Relaxed point defects in Ti5Br10Hg3 (Cm)

Each is one defect in a periodic cell, named by the atoms that it adds and removes. Nearby atoms may have rearranged, and its site needn't be the most stable one. Unless it was free, the lattice is the bulk crystal's, which may come from another functional.

Hg in place of one Ti atom (Br30Hg10Ti14, charge +2), relaxed in r2SCAN+rVV10:
54
Lattice="8.9026 8.5796 -0.0001 8.9026 -8.5796 -0.0001 7.914 0 -9.6577" pbc="T T T"
Ti 16.692 -4.923 -9.655
Ti 22.812 -1.845 -9.655
Ti 13.824 0.003 -9.655
Ti 16.695 4.929 -9.653
Hg 24.952 0.004 -9.64
Br 18.776 -5.155 -8.025
Br 12.829 -5.079 -7.977
Br 18.846 -1.696 -7.965
Br 9.853 0.004 -8.028
Br 15.847 0.004 -7.979
Br 21.857 0.004 -8.001
Br 18.845 1.704 -7.965
Br 12.827 5.088 -7.975
Br 18.776 5.165 -8.025
Br 15.817 -3.257 -7.944
Br 12.866 -1.69 -7.936
Br 12.866 1.696 -7.937
Br 15.816 3.264 -7.946
Br 15.766 -6.457 -7.752
Br 15.764 6.465 -7.752
Hg 5.957 -0.03 -4.891
Hg 11.881 -6.958 -4.807
Hg 8.927 -1.668 -4.843
Hg 14.794 -1.661 -4.823
Hg 11.858 0.003 -4.84
Hg 17.785 -0.016 -4.774
Hg 8.933 1.618 -4.837
Hg 14.839 1.622 -4.816
Hg 11.857 6.924 -4.825
Br 16.772 -2.105 -1.886
Br 16.772 2.113 -1.889
Br 13.818 -3.489 -1.687
Br 7.902 -3.259 -1.713
Br 4.958 -1.685 -1.724
Br 10.936 -1.694 -1.698
Br 7.929 0.004 -1.68
Br 13.947 0.004 -1.659
Br 4.96 1.696 -1.724
Br 10.935 1.706 -1.698
Br 7.901 3.269 -1.712
Br 13.819 3.498 -1.688
Br 10.859 -5.156 -1.635
Br 1.946 0.006 -1.638
Br 10.858 5.166 -1.632
Ti 5.932 -3.357 -0.003
Ti 11.865 -3.428 -0.003
Ti 3.078 -1.657 -0.001
Ti 8.96 -1.672 0
Ti 11.925 0.005 -0.003
Ti 3.077 1.67 -0.004
Ti 8.958 1.679 -0.003
Ti 14.895 1.852 -0.002
Ti 5.929 3.365 -0.002
Ti 11.866 3.434 -0.004

Hg in place of one Ti atom (Br30Hg10Ti14, charge -2), loosely relaxed in r2SCAN+rVV10:
54
Lattice="8.9026 8.5796 -0.0001 8.9026 -8.5796 -0.0001 7.914 0 -9.6577" pbc="T T T"
Ti 19.845 -3.593 -9.651
Hg 17.384 -5.088 -9.641
Br 12.773 -5.138 -7.971
Br 18.768 -1.811 -7.996
Br 12.784 -1.679 -7.953
Br 15.849 -0.035 -7.98
Br 21.699 -0.034 -7.963
Br 9.871 0.105 -8.014
Br 12.944 1.688 -8.002
Br 18.762 1.693 -7.959
Br 12.962 5.188 -7.986
Br 18.766 5.18 -7.953
Br 15.852 6.906 -7.97
Br 15.677 -6.889 -7.865
Br 15.857 3.438 -7.949
Br 15.656 -3.392 -7.839
Br 10.328 3.446 -7.382
Hg 11.933 -7.033 -4.907
Hg 8.866 -1.647 -4.824
Hg 14.774 -1.646 -4.843
Hg 5.923 -0.037 -4.825
Hg 11.806 -0.027 -4.83
Hg 17.766 -0.014 -4.812
Hg 14.748 1.634 -4.817
Hg 8.883 1.656 -4.839
Hg 11.789 6.854 -4.82
Br 11.285 -5.124 -2.246
Br 7.745 -3.388 -1.825
Br 16.668 1.7 -1.791
Br 13.938 -3.391 -1.675
Br 10.86 -1.81 -1.662
Br 4.874 -1.68 -1.714
Br 16.843 -1.675 -1.699
Br 7.936 -0.037 -1.684
Br 13.781 -0.024 -1.706
Br 1.952 0.106 -1.665
Br 5.037 1.69 -1.681
Br 10.853 1.694 -1.706
Br 7.94 3.44 -1.714
Br 13.757 3.439 -1.692
Br 10.847 5.174 -1.709
Ti 8.836 -8.471 -0.001
Ti 5.82 -3.395 -0.001
Ti 8.833 -1.835 -0.003
Ti 2.93 -1.675 -0.007
Ti 14.876 -1.671 -0.006
Ti 5.959 -0.036 -0.005
Ti 11.832 -0.039 -0.001
Ti 8.893 1.708 -0.007
Ti 14.721 1.696 -0.004
Ti 3.016 1.906 -0.013
Ti 5.989 3.439 -0.005
Ti 11.809 3.438 -0.001
Ti 8.896 5.168 -0.002

Hg in place of one Ti atom (Br30Hg10Ti14, charge +1, atomic moments summing to 0.8 μB), relaxed in r2SCAN+rVV10:
54
Lattice="8.9026 8.5796 -0.0001 8.9026 -8.5796 -0.0001 7.914 0 -9.6577" pbc="T T T"
Ti 16.745 -4.979 -9.654
Ti 22.839 -1.816 -9.655
Ti 13.85 0.003 -9.656
Ti 16.731 5.009 -9.654
Hg 24.985 0.003 -9.639
Br 12.836 -5.092 -7.982
Br 18.778 -5.136 -7.971
Br 15.817 -3.273 -7.951
Br 9.827 0.012 -8.004
Br 15.853 0.003 -7.962
Br 21.856 0.011 -7.975
Br 15.83 3.284 -7.95
Br 12.84 5.086 -7.957
Br 18.778 5.128 -7.982
Br 12.84 -1.698 -7.946
Br 18.848 -1.7 -7.934
Br 12.853 1.701 -7.94
Br 18.841 1.712 -7.941
Br 15.758 -6.469 -7.694
Br 15.758 6.485 -7.686
Hg 5.961 -0.03 -4.885
Hg 11.881 -6.962 -4.808
Hg 8.942 -1.668 -4.844
Hg 14.784 -1.66 -4.832
Hg 11.858 0 -4.843
Hg 17.783 -0.023 -4.767
Hg 8.935 1.617 -4.846
Hg 14.827 1.62 -4.827
Hg 11.862 6.922 -4.824
Br 16.768 -2.082 -1.953
Br 16.767 2.1 -1.943
Br 10.861 -5.135 -1.686
Br 13.83 -3.491 -1.703
Br 7.902 -3.276 -1.707
Br 4.933 -1.693 -1.715
Br 10.939 -1.699 -1.726
Br 1.92 0.013 -1.66
Br 7.935 0.004 -1.698
Br 13.946 0.01 -1.684
Br 4.947 1.7 -1.722
Br 10.933 1.714 -1.72
Br 7.913 3.289 -1.71
Br 13.826 3.484 -1.682
Br 10.862 5.127 -1.675
Ti 5.931 -3.376 -0.003
Ti 11.871 -3.425 0
Ti 2.986 -1.685 0
Ti 8.973 -1.666 -0.001
Ti 11.915 0.013 -0.001
Ti 3.006 1.704 -0.004
Ti 8.957 1.674 -0.003
Ti 14.933 1.822 -0.001
Ti 5.931 3.381 -0.001
Ti 11.873 3.424 -0.001

Hg in place of one Ti atom (Br30Hg10Ti14, charge -1, atomic moments summing to 0.7 μB), loosely relaxed in r2SCAN+rVV10:
54
Lattice="8.9026 8.5796 -0.0001 8.9026 -8.5796 -0.0001 7.914 0 -9.6577" pbc="T T T"
Ti 16.752 -8.48 -9.657
Ti 19.832 -3.604 -9.652
Hg 17.341 -5.088 -9.636
Br 12.784 -5.135 -7.97
Br 18.772 -1.806 -7.982
Br 12.782 -1.656 -7.955
Br 21.703 -0.051 -7.966
Br 15.854 -0.036 -7.967
Br 9.876 0.107 -7.993
Br 12.945 1.678 -7.988
Br 12.957 5.194 -7.974
Br 15.853 6.902 -7.955
Br 15.681 -6.883 -7.865
Br 18.767 1.694 -7.945
Br 15.836 3.433 -7.924
Br 18.767 5.176 -7.939
Br 15.658 -3.38 -7.839
Br 10.311 3.448 -7.379
Hg 11.926 -7.03 -4.911
Hg 8.872 -1.656 -4.834
Hg 14.785 -1.658 -4.832
Hg 5.925 -0.047 -4.822
Hg 11.799 -0.011 -4.832
Hg 17.768 -0.01 -4.82
Hg 14.763 1.639 -4.821
Hg 8.868 1.653 -4.834
Hg 11.79 6.849 -4.828
Br 11.264 -5.125 -2.247
Br 7.742 -3.376 -1.828
Br 16.681 1.703 -1.791
Br 13.933 -3.387 -1.686
Br 10.866 -1.804 -1.676
Br 4.869 -1.654 -1.711
Br 16.844 -1.678 -1.712
Br 7.94 -0.037 -1.7
Br 13.785 -0.045 -1.706
Br 1.958 0.108 -1.677
Br 5.033 1.681 -1.691
Br 10.858 1.694 -1.719
Br 7.917 3.434 -1.739
Br 13.768 3.442 -1.699
Br 10.847 5.173 -1.724
Ti 5.855 -3.347 -0.006
Ti 8.841 -1.834 -0.005
Ti 2.91 -1.68 -0.004
Ti 14.891 -1.69 -0.005
Ti 5.979 -0.021 -0.005
Ti 11.82 -0.032 0.001
Ti 8.89 1.72 -0.006
Ti 14.761 1.659 -0.006
Ti 3.008 1.915 -0.007
Ti 5.974 3.437 -0.004
Ti 11.814 3.436 -0.002
Ti 8.887 5.145 -0.003

Hg in place of one Br atom (Br29Hg10Ti15, charge +1), relaxed in r2SCAN+rVV10:
54
Lattice="8.9026 8.5796 -0.0001 8.9026 -8.5796 -0.0001 7.914 0 -9.6577" pbc="T T T"
Ti 13.859 0.001 -9.655
Ti 16.808 8.574 -9.652
Br 15.82 -6.865 -7.959
Br 18.794 -5.15 -7.957
Br 12.863 -5.14 -7.975
Br 15.834 -3.425 -7.969
Br 12.865 -1.714 -7.971
Br 18.782 -1.723 -7.974
Br 9.888 -0.003 -7.962
Br 15.829 -0.001 -8.008
Br 21.759 -0.002 -7.98
Br 12.862 1.711 -7.967
Br 18.786 1.717 -7.968
Br 15.836 3.423 -7.965
Br 12.863 5.137 -7.968
Br 18.8 5.147 -7.961
Br 15.821 6.856 -7.953
Hg 11.894 -0.016 -4.852
Hg 11.888 -6.953 -4.837
Hg 8.934 -1.65 -4.755
Hg 14.835 -1.669 -4.834
Hg 17.807 -0.02 -4.839
Hg 14.848 1.625 -4.838
Hg 8.933 1.673 -4.772
Hg 11.863 6.91 -4.835
Hg 5.886 0.018 -4.72
Hg 7.898 0.002 -2.28
Br 10.881 -5.151 -1.698
Br 7.916 -3.431 -1.71
Br 13.849 -3.445 -1.702
Br 4.955 -1.709 -1.699
Br 10.876 -1.721 -1.703
Br 16.816 -1.722 -1.692
Br 1.972 -0.001 -1.685
Br 13.839 -0.004 -1.692
Br 4.952 1.709 -1.695
Br 10.872 1.712 -1.704
Br 16.816 1.712 -1.694
Br 7.916 3.422 -1.704
Br 13.847 3.437 -1.705
Br 10.881 5.148 -1.701
Ti 8.901 -5.153 0
Ti 5.951 -3.42 -0.012
Ti 11.873 -3.44 -0.003
Ti 2.969 -1.715 0.001
Ti 8.89 -1.705 -0.01
Ti 14.838 -1.728 -0.005
Ti 11.844 -0.002 -0.006
Ti 2.962 1.717 0
Ti 8.896 1.705 -0.001
Ti 14.836 1.72 -0.009
Ti 5.947 3.414 -0.005
Ti 11.865 3.43 -0.007
Ti 8.908 5.142 -0.003

Hg in place of one Br atom (Br29Hg10Ti15, charge -1, atomic moments summing to 1.4 μB), loosely relaxed in r2SCAN+rVV10:
54
Lattice="8.9026 8.5796 -0.0001 8.9026 -8.5796 -0.0001 7.914 0 -9.6577" pbc="T T T"
Ti 16.79 -5.144 -9.651
Ti 13.846 -3.441 -9.65
Ti 10.884 -1.732 -9.656
Ti 10.86 1.731 -9.655
Ti 16.857 -1.687 -9.638
Ti 13.863 0.069 -9.622
Br 9.878 -0.005 -7.956
Br 21.757 0.01 -7.957
Br 18.773 1.714 -7.95
Br 15.855 3.41 -7.95
Br 15.811 -6.87 -7.939
Br 12.849 -5.147 -7.933
Br 18.779 -5.147 -7.927
Br 15.826 -3.418 -7.913
Br 12.862 -1.707 -7.922
Br 18.816 -1.722 -7.91
Br 15.835 0.001 -7.934
Br 12.836 1.746 -7.914
Br 12.864 5.134 -7.939
Br 18.798 5.134 -7.933
Br 15.808 6.859 -7.947
Hg 11.907 -6.97 -4.85
Hg 8.947 -1.686 -4.809
Hg 14.84 -1.666 -4.827
Hg 5.94 -0.023 -4.754
Hg 11.866 -0.032 -4.842
Hg 17.806 -0.022 -4.837
Hg 8.947 1.621 -4.825
Hg 14.847 1.616 -4.831
Hg 11.927 6.917 -4.834
Hg 7.903 0.006 -2.299
Br 10.864 -5.15 -1.732
Br 7.918 -3.384 -1.729
Br 13.842 -3.447 -1.729
Br 4.987 -1.674 -1.709
Br 10.888 -1.714 -1.738
Br 16.803 -1.716 -1.717
Br 1.968 0 -1.709
Br 13.836 0.009 -1.722
Br 4.942 1.729 -1.715
Br 10.871 1.711 -1.739
Br 16.81 1.72 -1.726
Br 7.93 3.42 -1.734
Br 13.844 3.451 -1.747
Br 10.884 5.144 -1.745
Ti 11.868 -3.447 -0.002
Ti 14.815 -1.73 -0.007
Ti 11.834 -0.016 -0.004
Ti 17.788 0 -0.001
Ti 8.862 1.64 -0.032
Ti 14.818 1.72 -0.013
Ti 5.964 3.421 -0.003
Ti 11.855 3.414 -0.015
Ti 8.915 5.155 -0.008

Hg in place of one Br atom (Br29Hg10Ti15, charge -3, atomic moments summing to 1.4 μB), loosely relaxed in r2SCAN+rVV10:
54
Lattice="8.9026 8.5796 -0.0001 8.9026 -8.5796 -0.0001 7.914 0 -9.6577" pbc="T T T"
Ti 13.769 -3.357 -9.656
Ti 16.83 1.702 -9.651
Ti 13.88 3.451 -9.654
Ti 13.825 0.016 -9.645
Br 15.822 -0.008 -7.982
Br 15.807 -6.881 -7.948
Br 12.865 -5.138 -7.931
Br 18.818 -5.123 -7.899
Br 15.817 -3.454 -7.921
Br 12.812 -1.683 -7.893
Br 18.797 -1.733 -7.923
Br 9.883 0.021 -7.946
Br 21.765 -0.012 -7.938
Br 12.859 1.743 -7.909
Br 18.8 1.714 -7.916
Br 15.86 3.437 -7.919
Br 12.875 5.15 -7.923
Br 18.795 5.136 -7.923
Br 15.809 6.847 -7.918
Hg 11.895 -6.973 -4.848
Hg 8.921 -1.686 -4.783
Hg 14.845 -1.663 -4.842
Hg 11.84 -0.033 -4.838
Hg 17.797 -0.016 -4.838
Hg 8.93 1.611 -4.805
Hg 14.843 1.612 -4.841
Hg 11.936 6.93 -4.84
Hg 5.941 -0.006 -4.739
Hg 7.899 -0.007 -2.238
Br 10.901 -5.126 -1.768
Br 13.857 -3.44 -1.75
Br 16.804 -1.738 -1.75
Br 10.879 5.139 -1.754
Br 7.9 -3.44 -1.732
Br 4.919 -1.667 -1.746
Br 10.868 -1.727 -1.736
Br 1.973 0.021 -1.731
Br 13.841 -0.014 -1.749
Br 4.971 1.728 -1.731
Br 10.872 1.707 -1.742
Br 16.802 1.703 -1.732
Br 7.942 3.417 -1.733
Br 13.848 3.45 -1.748
Ti 8.986 -5.17 0
Ti 11.904 -3.431 -0.003
Ti 2.911 -1.729 -0.002
Ti 8.905 -1.722 -0.001
Ti 14.824 -1.718 -0.011
Ti 11.866 -0.014 -0.003
Ti 14.788 1.687 -0.014
Ti 2.984 1.76 -0.005
Ti 11.865 3.414 -0.008
Ti 8.912 5.187 -0.004
Ti 8.894 8.51 -0.005

Hg in place of one Br atom (Br29Hg10Ti15, charge -2, atomic moments summing to 0.7 μB), loosely relaxed in r2SCAN+rVV10:
54
Lattice="8.9026 8.5796 -0.0001 8.9026 -8.5796 -0.0001 7.914 0 -9.6577" pbc="T T T"
Ti 10.886 -1.752 -9.655
Ti 13.85 -3.441 -9.65
Ti 16.821 -1.681 -9.634
Ti 13.855 0.048 -9.62
Br 9.899 -0.006 -7.96
Br 21.748 0.009 -7.968
Br 15.817 -6.876 -7.946
Br 12.863 -5.163 -7.925
Br 18.777 -5.132 -7.935
Br 15.825 -3.434 -7.898
Br 12.85 -1.72 -7.909
Br 18.797 -1.727 -7.913
Br 15.812 -0.007 -7.924
Br 12.836 1.742 -7.912
Br 18.78 1.731 -7.946
Br 15.845 3.413 -7.926
Br 12.871 5.142 -7.932
Br 18.775 5.135 -7.928
Br 15.807 6.876 -7.925
Hg 11.91 -6.985 -4.858
Hg 8.947 -1.672 -4.815
Hg 14.847 -1.654 -4.823
Hg 11.855 -0.034 -4.843
Hg 17.796 -0.024 -4.841
Hg 8.954 1.604 -4.833
Hg 14.848 1.608 -4.827
Hg 11.95 6.935 -4.841
Hg 5.944 -0.041 -4.75
Hg 7.891 -0.001 -2.334
Br 13.853 3.435 -1.755
Br 10.861 5.145 -1.75
Br 10.86 -5.132 -1.735
Br 7.918 -3.393 -1.734
Br 13.849 -3.444 -1.733
Br 4.975 -1.681 -1.709
Br 10.869 -1.72 -1.73
Br 16.798 -1.705 -1.745
Br 1.989 -0.005 -1.717
Br 13.826 0.007 -1.711
Br 4.943 1.724 -1.713
Br 10.868 1.721 -1.732
Br 16.816 1.715 -1.728
Br 7.926 3.404 -1.738
Ti 8.869 -5.141 0.001
Ti 11.892 -3.434 0
Ti 14.845 -1.72 -0.007
Ti 11.823 -0.013 -0.002
Ti 8.872 1.624 -0.017
Ti 2.942 1.75 0
Ti 14.841 1.724 -0.014
Ti 5.971 3.421 0
Ti 11.894 3.456 -0.012
Ti 8.888 5.181 -0.003
Ti 8.906 8.573 -0.004

Ti in place of one Hg atom (Br30Hg8Ti16, charge +2, atomic moments summing to 1.6 μB), loosely relaxed in r2SCAN+rVV10:
54
Lattice="8.9026 8.5796 -0.0001 8.9026 -8.5796 -0.0001 7.914 0 -9.6577" pbc="T T T"
Ti 16.732 -5.168 -9.654
Ti 13.784 -3.491 -9.654
Ti 19.698 -3.464 -9.657
Ti 19.699 3.407 -9.655
Ti 16.752 -1.789 -9.648
Ti 13.752 -0.032 -9.613
Br 15.737 -6.893 -7.967
Br 12.776 -5.187 -7.962
Br 18.72 -1.752 -7.96
Br 9.8 -0.038 -7.977
Br 21.674 -0.028 -7.983
Br 18.717 1.692 -7.967
Br 15.748 3.412 -7.958
Br 12.778 5.127 -7.966
Br 18.699 5.113 -7.956
Br 15.742 6.833 -7.968
Br 18.704 -5.175 -7.95
Br 15.744 -3.472 -7.941
Br 12.745 -1.796 -7.921
Br 15.793 -0.031 -7.935
Br 12.756 1.741 -7.938
Ti 13.752 -0.021 -6.272
Hg 11.832 -6.909 -4.824
Hg 5.647 -0.099 -4.807
Hg 11.404 0.145 -4.789
Hg 17.883 0.081 -4.789
Hg 8.548 0.775 -4.777
Hg 11.763 6.89 -4.823
Hg 15.09 1.847 -4.66
Hg 15.109 -1.771 -4.571
Br 10.792 -5.17 -1.694
Br 7.828 -3.461 -1.701
Br 13.756 -3.457 -1.705
Br 16.738 -1.751 -1.699
Br 10.796 -1.745 -1.708
Br 1.894 -0.027 -1.691
Br 13.759 -0.026 -1.7
Br 4.863 1.689 -1.653
Br 10.799 1.69 -1.7
Br 16.736 1.696 -1.691
Br 7.831 3.398 -1.719
Br 13.76 3.406 -1.704
Br 10.794 5.109 -1.7
Br 4.86 -1.749 -1.648
Br 7.821 -0.042 -1.622
Ti 2.852 -1.758 -0.002
Ti 14.753 -1.747 0.001
Ti 11.777 -0.031 -0.004
Ti 17.716 -0.029 -0.001
Ti 2.851 1.693 -0.001
Ti 8.831 1.72 -0.003
Ti 14.749 1.691 -0.006
Ti 5.877 3.437 -0.01
Ti 8.819 5.108 -0.004

Ti in place of one Hg atom (Br30Hg8Ti16, charge -2), relaxed in r2SCAN+rVV10:
54
Lattice="8.9026 8.5796 -0.0001 8.9026 -8.5796 -0.0001 7.914 0 -9.6577" pbc="T T T"
Ti 13.984 -3.434 -9.655
Ti 16.925 -1.695 -9.654
Ti 17.011 5.183 -9.656
Ti 10.993 -1.747 -9.645
Ti 8.039 0.045 -9.554
Ti 13.951 0.04 -9.649
Br 12.978 -5.138 -7.953
Br 12.994 -1.713 -7.954
Br 18.913 -1.69 -7.965
Br 15.949 0.045 -7.967
Br 18.912 1.747 -7.954
Br 15.954 3.467 -7.961
Br 12.967 5.187 -7.96
Br 18.915 -5.114 -7.92
Br 10.028 -3.418 -7.908
Br 15.958 -3.413 -7.939
Br 21.876 0.027 -7.949
Br 12.983 1.77 -7.947
Br 15.899 6.815 -7.881
Br 15.905 -6.773 -7.85
Br 10.102 0.034 -7.843
Ti 8.001 0.006 -6.388
Hg 11.941 -6.885 -4.836
Hg 14.977 -1.126 -4.83
Hg 11.819 -0.131 -4.845
Hg 18.107 -0.15 -4.771
Hg 12.071 6.935 -4.773
Hg 5.832 -0.021 -4.746
Hg 8.993 -1.791 -4.615
Hg 8.965 1.823 -4.603
Br 11.008 -5.108 -1.758
Br 8.035 -3.414 -1.707
Br 13.966 -3.389 -1.729
Br 5.074 -1.69 -1.693
Br 10.989 -1.69 -1.708
Br 16.955 -1.662 -1.654
Br 8.024 0.033 -1.685
Br 13.944 0.041 -1.73
Br 10.999 1.747 -1.719
Br 16.955 1.724 -1.68
Br 5.075 1.752 -1.708
Br 8.043 3.483 -1.727
Br 13.979 3.454 -1.731
Br 11.017 5.159 -1.739
Br 2.093 0.027 -1.632
Ti 9.078 -5.12 -0.016
Ti 11.974 -3.421 -0.013
Ti 14.924 -1.652 -0.021
Ti 11.988 0.038 -0.008
Ti 14.941 1.699 -0.015
Ti 3.075 1.806 -0.01
Ti 9.034 1.759 -0.008
Ti 6.053 3.486 -0.013
Ti 11.994 3.459 -0.008

Ti in place of one Hg atom (Br30Hg8Ti16, charge -4), loosely relaxed in r2SCAN+rVV10:
54
Lattice="8.9026 8.5796 -0.0001 8.9026 -8.5796 -0.0001 7.914 0 -9.6577" pbc="T T T"
Ti 10.818 1.795 -9.655
Ti 16.763 -5.131 -9.629
Ti 13.787 -3.408 -9.644
Ti 19.716 -3.387 -9.642
Ti 16.767 -1.685 -9.632
Ti 25.615 0.031 -9.635
Ti 22.719 1.769 -9.646
Br 12.777 -1.691 -7.953
Br 21.695 0.045 -7.976
Br 15.738 0.06 -7.985
Br 18.718 1.762 -7.987
Br 15.758 3.481 -7.977
Br 18.721 5.162 -7.99
Br 15.757 6.875 -7.966
Br 15.762 -6.837 -7.885
Br 12.77 -5.114 -7.941
Br 18.733 -5.113 -7.887
Br 15.761 -3.397 -7.916
Br 18.734 -1.666 -7.907
Br 12.771 1.754 -7.948
Br 12.802 5.183 -7.948
Br 9.801 0.012 -7.795
Ti 9.609 0.083 -5.268
Hg 6.948 -0.532 -4.889
Hg 17.291 0.937 -4.895
Hg 12.981 7.465 -4.858
Hg 11.367 -7.1 -4.818
Hg 9.557 -2.564 -4.816
Hg 15.085 -1.331 -4.805
Hg 12.218 -0.49 -4.807
Hg 14.283 1.943 -4.845
Br 16.759 -1.672 -1.754
Br 4.866 1.747 -1.758
Br 10.808 1.727 -1.782
Br 7.838 3.469 -1.755
Br 10.82 5.176 -1.788
Br 10.803 -5.091 -1.707
Br 7.86 -3.403 -1.687
Br 13.765 -3.388 -1.737
Br 4.897 -1.7 -1.701
Br 10.813 -1.682 -1.682
Br 7.854 0.03 -1.7
Br 13.792 0.046 -1.691
Br 16.759 1.762 -1.697
Br 13.794 3.468 -1.712
Br 1.905 0.036 -1.649
Ti 2.906 -1.73 -0.014
Ti 14.791 -1.689 -0.015
Ti 5.815 0.041 -0.014
Ti 11.787 0.034 -0.01
Ti 8.848 1.776 -0.032
Ti 5.847 3.459 -0.028
Ti 11.79 3.457 -0.045
Ti 8.848 5.203 -0.044

Ti in place of one Hg atom (Br30Hg8Ti16, charge +1, atomic moments summing to 2.3 μB), loosely relaxed in r2SCAN+rVV10:
54
Lattice="8.9026 8.5796 -0.0001 8.9026 -8.5796 -0.0001 7.914 0 -9.6577" pbc="T T T"
Ti 13.793 -3.478 -9.656
Ti 25.637 -0.029 -9.656
Ti 10.772 1.684 -9.655
Ti 13.755 -0.034 -9.613
Br 15.74 -6.89 -7.964
Br 12.779 -5.184 -7.968
Br 18.716 -1.752 -7.973
Br 9.805 -0.038 -7.968
Br 21.673 -0.026 -7.983
Br 18.714 1.698 -7.975
Br 15.749 3.411 -7.959
Br 12.779 5.126 -7.968
Br 18.699 5.117 -7.957
Br 15.743 6.834 -7.961
Br 18.704 -5.176 -7.948
Br 15.748 -3.472 -7.945
Br 12.739 -1.812 -7.915
Br 15.81 -0.027 -7.926
Br 12.747 1.744 -7.912
Ti 13.761 -0.053 -6.222
Hg 11.808 -6.921 -4.831
Hg 5.667 -0.083 -4.81
Hg 17.843 0.014 -4.821
Hg 8.589 1.001 -4.815
Hg 11.776 6.844 -4.823
Hg 11.471 0.112 -4.663
Hg 15.085 -1.878 -4.598
Hg 14.989 1.853 -4.611
Br 10.798 -5.179 -1.699
Br 7.828 -3.467 -1.719
Br 13.762 -3.465 -1.708
Br 4.864 -1.742 -1.656
Br 10.789 -1.745 -1.715
Br 16.741 -1.746 -1.696
Br 1.895 -0.026 -1.697
Br 13.761 -0.026 -1.696
Br 4.867 1.681 -1.658
Br 10.793 1.699 -1.704
Br 16.741 1.692 -1.695
Br 7.83 3.405 -1.736
Br 13.762 3.416 -1.707
Br 10.795 5.12 -1.706
Br 7.81 -0.038 -1.643
Ti 8.823 -5.17 -0.002
Ti 11.783 -3.467 -0.005
Ti 8.823 -1.785 -0.001
Ti 2.857 -1.745 -0.004
Ti 14.755 -1.746 -0.002
Ti 11.777 -0.027 -0.009
Ti 8.817 1.721 -0.011
Ti 14.753 1.693 -0.008
Ti 5.881 3.422 -0.008
Ti 11.785 3.416 -0.003
Ti 8.819 5.112 -0.007

Ti in place of one Br atom (Br29Hg9Ti16, charge +1, atomic moments summing to 1.6 μB), relaxed in r2SCAN+rVV10:
54
Lattice="8.9026 8.5796 -0.0001 8.9026 -8.5796 -0.0001 7.914 0 -9.6577" pbc="T T T"
Ti 10.867 -1.705 -9.65
Ti 22.828 -1.733 -9.551
Ti 19.765 0.013 -9.636
Ti 19.812 3.435 -9.64
Ti 16.754 5.286 -9.648
Ti 16.763 8.459 -9.644
Br 15.846 -6.888 -7.989
Br 12.895 -5.151 -7.953
Br 18.797 -5.153 -7.977
Br 15.849 -3.431 -7.97
Br 12.87 -1.724 -7.957
Br 9.882 0.016 -7.963
Br 15.817 0.008 -7.972
Br 12.852 1.721 -7.989
Br 15.857 3.477 -7.951
Br 18.804 -1.733 -7.939
Br 21.767 0.012 -7.938
Br 18.775 1.732 -7.929
Br 12.87 5.107 -7.916
Br 18.789 5.154 -7.945
Br 15.838 6.87 -7.833
Hg 14.361 2.131 -4.892
Hg 11.99 6.95 -4.919
Hg 12.061 -6.965 -4.831
Hg 8.934 -1.57 -4.829
Hg 15.078 -0.938 -4.825
Hg 5.933 -0.178 -4.819
Hg 11.837 -0.007 -4.837
Hg 8.856 1.715 -4.845
Hg 18.047 -2.02 -4.098
Ti 16.254 -1.052 -2.098
Br 16.819 1.612 -1.867
Br 10.903 -5.138 -1.76
Br 7.92 -3.44 -1.747
Br 13.967 -3.37 -1.715
Br 4.928 -1.725 -1.722
Br 10.915 -1.721 -1.722
Br 1.917 -0.025 -1.703
Br 7.904 0.016 -1.734
Br 13.842 -0.013 -1.747
Br 4.957 1.742 -1.743
Br 10.891 1.737 -1.72
Br 13.853 3.44 -1.721
Br 7.946 3.547 -1.734
Br 10.852 5.15 -1.675
Ti 8.91 -5.17 -0.041
Ti 5.948 -3.435 -0.016
Ti 11.907 -3.445 -0.012
Ti 8.93 -1.712 -0.025
Ti 5.933 0.003 -0.026
Ti 2.974 1.723 -0.038
Ti 8.898 1.741 -0.021
Ti 14.863 1.699 -0.035
Ti 5.994 3.439 -0.01

Ti in place of one Br atom (Br29Hg9Ti16, charge -1), loosely relaxed in r2SCAN+rVV10:
54
Lattice="8.9026 8.5796 -0.0001 8.9026 -8.5796 -0.0001 7.914 0 -9.6577" pbc="T T T"
Ti 13.928 0.004 -9.649
Br 15.829 -6.862 -7.988
Br 12.86 -5.15 -7.988
Br 18.794 -5.146 -7.981
Br 15.824 -3.437 -7.972
Br 12.855 -1.735 -7.963
Br 18.798 -1.71 -7.977
Br 9.889 0.004 -7.989
Br 21.78 0.003 -8.002
Br 12.855 1.742 -7.964
Br 18.804 1.717 -7.97
Br 15.823 3.446 -7.969
Br 12.857 5.157 -7.985
Br 18.795 5.152 -7.98
Br 15.829 6.867 -7.983
Br 15.827 0.003 -7.891
Hg 11.932 -6.969 -4.864
Hg 11.872 -0.015 -4.886
Hg 14.832 -1.669 -4.841
Hg 17.824 -0.023 -4.845
Hg 14.839 1.626 -4.848
Hg 11.911 6.912 -4.846
Hg 8.843 1.6 -4.654
Hg 8.852 -1.608 -4.648
Hg 5.956 -0.013 -4.641
Ti 7.867 0.026 -1.952
Br 10.889 -5.142 -1.741
Br 7.911 -3.377 -1.727
Br 13.84 -3.44 -1.737
Br 5.002 -1.686 -1.71
Br 10.832 -1.685 -1.72
Br 16.821 -1.727 -1.734
Br 1.988 0.004 -1.721
Br 13.838 0.001 -1.723
Br 5.006 1.693 -1.714
Br 10.83 1.691 -1.719
Br 16.821 1.731 -1.737
Br 7.914 3.379 -1.724
Br 13.839 3.444 -1.738
Br 10.887 5.149 -1.739
Ti 8.91 -5.142 -0.028
Ti 5.942 -3.433 -0.014
Ti 11.866 -3.432 -0.024
Ti 2.976 -1.714 -0.021
Ti 14.84 -1.728 -0.034
Ti 8.847 -1.628 -0.019
Ti 11.862 0.007 -0.015
Ti 17.797 0.002 -0.033
Ti 8.854 1.64 -0.008
Ti 2.974 1.725 -0.028
Ti 14.838 1.729 -0.039
Ti 5.938 3.441 -0.014
Ti 11.864 3.435 -0.026
Ti 8.912 5.146 -0.028
